Relaxed crystal structures

GaAlSi2C2N2 (Pm), relaxed in r2SCAN:
{"group": "Pm", "cell": {"a": 5.032, "b": 3.102, "c": 5.412, "beta": 90.15}, "sites": [["Ga", "1a", 0, 0, 0], ["Al", "1a", 0.4931, 0, 0.6652], ["Si", "1b", 0.4998, 0.5, 0.1746], ["Si", "1b", -0.0022, 0.5, 0.4975], ["C", "1a", 0.3955, 0, 0.0206], ["C", "1a", 0.8875, 0, 0.647], ["N", "1b", 0.3616, 0.5, 0.4845], ["N", "1b", 0.8588, 0.5, 0.1937]]}

GaSiCN (Pmc21), relaxed in r2SCAN:
{"group": "Pmc2_1", "cell": {"a": 3.114, "b": 5.431, "c": 5.078}, "sites": [["Ga", "2a", 0, 0.1654, 0], ["Si", "2b", 0.5, 0.3398, 0.4985], ["C", "2a", 0, 0.1878, 0.3919], ["N", "2b", 0.5, 0.3583, 0.855]]}

GaSi3C3N (Pmm2), relaxed in r2SCAN:
{"group": "Pmm2", "cell": {"a": 3.095, "b": 6.182, "c": 4.394}, "sites": [["Ga", "1a", 0, 0, 0], ["Si", "2h", 0.5, 0.2528, 0.5012], ["Si", "1b", 0, 0.5, -0.0103], ["N", "1c", 0.5, 0, 0.289], ["C", "1d", 0.5, 0.5, 0.2385], ["C", "2g", 0, 0.2588, 0.7372]]}

GaSi3C3N (Cm), relaxed in r2SCAN:
{"group": "Cm", "cell": {"a": 6.203, "b": 6.2, "c": 5.336, "beta": 125.15}, "sites": [["Ga", "2a", 0, 0, 0], ["Si", "2a", 0.5061, 0, 0.0055], ["Si", "4b", 0.5073, 0.2512, 0.5086], ["N", "2a", 0.4062, 0, 0.2705], ["C", "2a", 0.8709, 0, 0.266], ["C", "4b", 0.8748, 0.265, 0.7449]]}

GaSi3C3N (Amm2), relaxed in r2SCAN:
{"group": "Amm2", "cell": {"a": 3.097, "b": 6.196, "c": 8.767}, "sites": [["Ga", "2a", 0, 0, 0], ["Si", "2a", 0, 0, 0.5012], ["Si", "4e", 0.5, 0.247, 0.2541], ["N", "2b", 0.5, 0, 0.1423], ["C", "2b", 0.5, 0, 0.6275], ["C", "4d", 0, 0.2383, 0.3722]]}

GaSi3C3N (C2221), relaxed in r2SCAN:
{"group": "C222_1", "cell": {"a": 8.708, "b": 8.805, "c": 4.389}, "sites": [["Ga", "4a", 0.87, 0, 0], ["Si", "4a", 0.3751, 0, 0], ["Si", "8c", 0.1256, 0.2531, 0.0083], ["N", "4b", 0, 0.1399, 0.25], ["C", "4b", 0, 0.6245, 0.25], ["C", "8c", 0.2468, 0.3693, 0.2723]]}

GaSi4C4N (C2), relaxed in r2SCAN:
{"group": "C2", "cell": {"a": 15.804, "b": 4.381, "c": 6.184, "beta": 101.85}, "sites": [["Ga", "4c", 0.698, 0, 0.8439], ["Si", "4c", 0.6993, 0.0099, 0.354], ["Si", "4c", 0.9015, -0.0048, 0.9463], ["Si", "4c", 0.9011, -0.001, 0.4504], ["Si", "4c", 0.5006, -0.0077, 0.7514], ["N", "4c", 0.6931, 0.2501, 0.1117], ["C", "4c", 0.7008, 0.2743, 0.5919], ["C", "4c", 0.9036, 0.2279, 0.1976], ["C", "4c", 0.8993, 0.2528, 0.6992], ["C", "2a", 0, 0.7424, 0], ["C", "2b", 0, 0.7404, 0.5]]}

GaSi3C3N (P63mc), relaxed in r2SCAN:
{"group": "P6_3mc", "cell": {"a": 6.179, "c": 5.089}, "sites": [["Ga", "2b", "1/3", "2/3", 0], ["Si", "6c", 0.8367, 0.1633, 0.005], ["N", "2b", "1/3", "2/3", 0.4062], ["C", "6c", 0.8394, 0.1606, 0.3718]]}

GaSi3C3N (R3m), relaxed in r2SCAN:
{"group": "R3m", "cell": {"a": 3.098, "c": 30.455}, "sites": [["Ga", "3a", 0, 0, 0], ["C", "3a", 0, 0, 0.0652], ["Si", "3a", 0, 0, 0.2495], ["N", "3a", 0, 0, 0.3073], ["Si", "3a", 0, 0, 0.5005], ["C", "3a", 0, 0, 0.5631], ["Si", "3a", 0, 0, 0.7513], ["C", "3a", 0, 0, 0.8138]]}
